Relaxed surfaces of Ag2CdSiS4 (Pmn21)

Miller indices refer to the conventional cell with roughly a = 7.6 Å, b = 6.9 Å, c = 6.5 Å. A slab's termination, or an adsorbate's site, needn't be the most stable one. Unless it was free, the lattice is the bulk crystal's, which may come from another functional.

A (321) slab (24 Ag, 12 Cd, 48 S and 12 Si atoms), relaxed in r2SCAN+rVV10 with the first 43 atoms held:
96
Lattice="12.2487 0 0 -3.0605 14.5963 0 0 0 28.2909" pbc="T T F"
S -2.319 13.07 11.541
Ag 6.311 1.126 11.875
Si 2.661 2.948 11.924
S -1.699 9.092 12.152
Cd 0.096 13.634 12.184
S 6.541 10.536 12.447
Ag 11.836 0.498 12.459
S 6.947 7.049 12.707
Ag 9.026 10.998 12.716
S 3.778 8.413 12.784
S 3.976 4.346 12.868
Cd 5.308 12.678 13.074
S 0.281 6.482 13.235
S 1.115 2.366 13.259
Si 5.821 8.742 13.324
Ag 2.303 10.37 13.301
S 9.453 3.667 13.499
Ag 2.774 6.32 13.833
Si -0.876 8.142 13.883
Cd -0.38 4.232 14.142
S 7.013 14.285 14.11
S 6.065 1.134 14.405
Ag 8.3 5.692 14.418
Ag 8.55 1.596 14.674
S 3.41 12.243 14.665
S 0.241 13.607 14.742
S 0.44 9.54 14.826
Cd 4.832 3.275 15.032
S 9.828 7.56 15.217
S 8.994 11.676 15.193
Ag 1.827 0.968 15.259
Si 2.284 13.936 15.282
S 5.917 8.861 15.458
Ag -0.762 11.514 15.791
Si 7.837 13.336 15.841
S 6.537 4.883 16.068
Cd 8.332 9.426 16.1
S 2.528 6.328 16.363
Ag 4.763 10.886 16.376
S 2.934 2.841 16.624
Ag 5.014 6.79 16.632
S -0.235 4.204 16.7
S 12.212 0.138 16.784
S 2.298 12.953 8.19
S -1.679 14.589 8.358
Cd 0.812 10.875 8.632
S 7.827 12.707 8.59
S 1.421 8.318 8.731
S -1.637 10.991 8.737
Ag 0.67 14.488 9.098
S 4.426 10.648 9.325
Si -2.452 12.828 9.334
Cd 0.572 1.867 9.714
Si 3.218 12.253 9.962
Ag 6.563 14.227 9.969
Ag 6.804 11.177 10.101
S 1.936 3.918 10.172
S 10.043 5.235 10.28
Ag -0.134 8.568 10.447
Cd 3.119 8.833 10.402
S 10.498 1.841 10.642
S 7.37 3.106 10.689
Ag 0.251 5.623 10.801
S 4.375 13.739 10.975
S 3.822 1.287 11.261
Si 9.32 3.497 11.319
S 1.576 11.656 11.259
Cd 9.174 7.058 11.631
Ag 6.207 4.811 11.904
Ag 10.853 2.062 17.039
Cd 1.334 8.469 17.018
Si 1.789 4.52 17.246
Ag 10.533 6.18 17.238
S 6.327 12.727 17.219
S 8.471 2.292 17.271
S 2.269 14.032 17.438
Cd 4.7 14.555 17.418
Si 7.39 4.058 17.892
S 3.063 10.02 17.941
Ag 4.753 1.771 18.002
Ag 1.303 11.658 18.145
S -1.091 11.823 18.437
Si -1.674 9.88 18.517
S -0.609 8.134 18.623
S 8.514 9.59 18.66
S 8.798 5.292 18.807
Ag 7.487 7.306 18.903
Ag 6.57 11.097 19.088
S 5.092 7.646 19.23
S 5.935 3.47 19.333
Cd 4.265 5.335 19.304
S 1.868 4.499 19.369
Si 3.792 9.342 19.923
Ag 1.688 6.765 20.069
S 4.926 10.828 20.783
S 2.212 8.785 21.131

A (321) slab (36 Ag, 18 Cd, 72 S and 18 Si atoms), relaxed in r2SCAN+rVV10 with the first 43 atoms held:
144
Lattice="12.2487 0 0 -3.0605 14.5963 0 0 0 34.1652" pbc="T T F"
Ag 8.55 1.596 14.674
S 3.41 12.243 14.665
S 0.241 13.607 14.742
S 0.44 9.54 14.826
Cd 4.832 3.275 15.032
S 9.828 7.56 15.217
S 8.994 11.676 15.193
Ag 1.827 0.968 15.259
Si 2.284 13.936 15.282
S 5.917 8.861 15.458
Ag -0.762 11.514 15.791
Si 7.837 13.336 15.841
S 6.537 4.883 16.068
Cd 8.332 9.426 16.1
S 2.528 6.328 16.363
Ag 4.763 10.886 16.376
S 2.934 2.841 16.624
Ag 5.014 6.79 16.632
S -0.235 4.204 16.7
S 12.212 0.138 16.784
Cd 1.296 8.469 16.99
S 8.518 2.273 17.152
Si 1.808 4.533 17.24
Ag 10.539 6.161 17.217
S 6.291 12.754 17.175
S 2.38 14.055 17.416
Ag 11.011 2.112 17.749
Si 7.361 3.933 17.799
S 3 10.077 18.026
Cd 7.856 0.023 18.058
Ag 4.287 1.483 18.334
S -1.008 11.522 18.322
S -0.602 8.035 18.582
Ag 1.477 11.984 18.59
S 8.676 5.332 18.742
S 8.478 9.398 18.658
Cd -2.241 13.663 18.949
S 5.815 3.352 19.133
S 4.981 7.467 19.11
Si -1.728 9.727 19.198
Ag 7.003 11.355 19.175
S 1.904 4.653 19.374
Ag 7.474 7.305 19.707
S 1.378 0.078 8.202
S 2.29 13.041 8.247
S -1.649 11.08 8.565
S 7.768 12.749 8.616
Cd 0.797 10.986 8.693
S 1.36 8.309 8.973
Ag 3.687 0.003 9.127
Si -2.456 12.919 9.186
S 4.447 10.754 9.464
Cd 0.607 1.962 9.597
Si 3.226 12.374 10.026
Ag 6.493 14.255 10.042
S 1.912 4.01 10.192
S 10.193 5.406 10.257
Ag 6.881 11.293 10.302
S 10.47 1.966 10.376
Ag 0.506 6.172 10.416
S 7.439 3.355 10.491
Ag -0.301 8.932 10.537
Cd 3.124 8.942 10.545
S 4.277 13.926 11.063
Si 9.402 3.653 11.179
S 3.856 1.373 11.282
S 1.564 11.711 11.278
S -2.241 13.225 11.359
Cd 9.157 7.093 11.683
Ag 6.398 1.62 11.915
Si 2.625 3.007 11.914
Ag 6.046 4.631 11.975
Ag 11.669 0.565 12.162
Cd 0.152 13.671 12.169
S -1.868 9.215 12.3
S 6.785 7.064 12.463
S 6.543 10.588 12.61
Ag 9 11.363 12.618
S 3.727 8.391 12.908
S 3.84 4.411 12.995
S 0.125 6.495 13.081
Cd 5.288 12.784 13.091
S 1.065 2.311 13.211
Si 5.792 8.751 13.332
Ag 2.267 10.421 13.296
S 9.474 3.688 13.361
Ag 2.512 6.344 13.838
Si -0.883 8.173 13.904
Cd -0.376 4.212 14.121
S 7.065 14.326 14.092
Ag 8.194 5.699 14.236
S 6.065 1.142 14.406
Si 3.823 9.125 19.759
S 2.508 0.693 19.997
Cd 4.32 5.213 19.998
S 10.822 2.095 20.312
Ag 0.681 6.636 20.336
S 8.144 13.21 20.583
S 4.937 14.463 20.602
S 5.126 10.524 20.736
Ag 1.122 2.647 20.804
Cd 9.557 4.274 20.913
Ag 6.434 1.788 21.005
S 2.249 8.535 21.05
S 1.621 12.79 21.012
Si 10.013 0.291 21.133
S -1.634 9.864 21.323
Cd 0.774 10.52 21.633
Si 0.429 14.434 21.722
Ag 3.995 12.407 22.023
S -0.996 5.839 22.055
S 7.539 7.236 22.246
Ag 9.708 12.031 22.315
S 7.569 3.728 22.38
S 4.521 5.479 22.515
S 4.773 1.126 22.731
Ag 3.566 3.227 22.809
Cd 6.185 9.32 22.794
Ag 10.02 7.921 22.925
Si 6.588 5.497 23.06
Cd 0.243 0.931 23.218
Ag 2.814 7.33 23.208
S -1.036 13.808 23.164
S 10.053 0.425 23.287
S 1.114 3.248 23.313
S 7.95 10.876 23.693
Ag 9.406 2.787 23.799
Si -0.092 4.974 23.832
Ag 6.249 12.559 24.074
S 1.115 10.654 24.234
Si 3.191 10.925 24.232
S 4.225 9.156 24.422
S 3.856 12.838 24.537
Ag 0.149 8.4 24.669
S 1.261 6.239 24.799
Ag -0.802 11.982 24.995
S 10.671 4.348 25.227
S 6.676 5.467 25.186
Cd 9.088 6.303 25.224
S 10.003 8.614 25.405
Si 8.589 10.338 25.742
Ag 6.508 7.746 25.872
S 9.631 11.939 26.525
S 6.976 9.796 26.915

A (212) slab (20 Ag, 10 Cd, 40 S and 10 Si atoms), relaxed in r2SCAN+rVV10 with the first 36 atoms held:
80
Lattice="10.0441 0 0 -4.3128 14.8765 0 0 0 28.212" pbc="T T F"
Ag 1.37 14.768 11.64
Ag -1.361 7.369 11.75
Si -0.076 11.121 11.775
Cd 7.092 3.407 11.886
S 0.075 0.036 12.174
S 3.198 7.549 12.384
Cd 2.07 1.606 12.525
S 4.442 10.819 12.498
Ag 6.392 12.45 12.462
S 1.316 4.003 12.596
Ag 3.661 5.051 12.572
Si 4.946 8.76 12.612
S -0.58 9.45 12.983
S 0.784 12.674 12.968
S 8.22 5.311 13.178
S 6.338 1.59 13.452
Ag 1.37 8.16 13.983
Ag 8.683 0.761 14.093
Si -0.076 4.514 14.118
Cd 2.779 11.676 14.229
S 5.806 8.305 14.517
S 3.198 0.941 14.727
S 4.442 4.211 14.841
Ag 6.392 5.843 14.805
Cd -2.243 9.875 14.868
S -2.997 12.272 14.939
Ag -0.652 13.32 14.915
Si 4.946 2.152 14.955
S -0.58 2.843 15.326
S 0.784 6.067 15.31
S 3.907 13.58 15.521
S 2.025 9.859 15.795
Ag 1.37 1.553 16.326
Ag 4.37 9.03 16.436
Si 5.655 12.783 16.461
Cd 2.779 5.069 16.572
S 0.397 0.224 8.588
S 2.48 4.511 8.873
Cd 1.085 2.522 9.106
S -0.321 7.313 9.325
Ag -2.409 13.654 9.709
Cd -1.937 9.277 9.938
S 3.05 14.307 9.857
S 8.714 2.618 10.095
Si 3.863 3.602 10.114
S 1.188 10.679 10.13
Si 9.096 0.511 10.291
S 3.647 1.574 10.461
S 5.395 4.826 10.64
Ag 0.339 5.356 10.711
Cd 1.572 8.274 10.662
Ag 3.306 12.084 10.749
S -1.932 11.646 10.821
S 6.116 8.097 10.954
S 5.787 1.614 16.837
S -1.063 9.137 16.965
Cd 7.693 3.305 17.162
S 0.082 12.519 17.177
S 7.09 5.73 17.286
Si 0.589 10.51 17.282
Ag -0.571 6.669 17.512
Ag 2.151 14.021 17.453
S -3.403 14.275 17.581
S 3.946 6.939 17.742
S 5.101 11.142 17.707
S 2.136 3.218 18.155
Ag 6.875 9.52 18.264
Ag 4.827 3.038 18.554
Si 5.696 6.357 18.912
Ag 4.683 14.624 18.89
Ag 1.908 7.649 18.967
Si 0.489 4.058 19.086
S 1.331 10.038 19.22
Cd 3.032 11.894 19.177
S 9.09 2.583 19.35
S 0.27 5.925 19.831
S 6.465 7.872 20.027
S 2.641 14.157 19.964
Ag 7.203 3.77 20.173
S 5.058 4.778 20.223
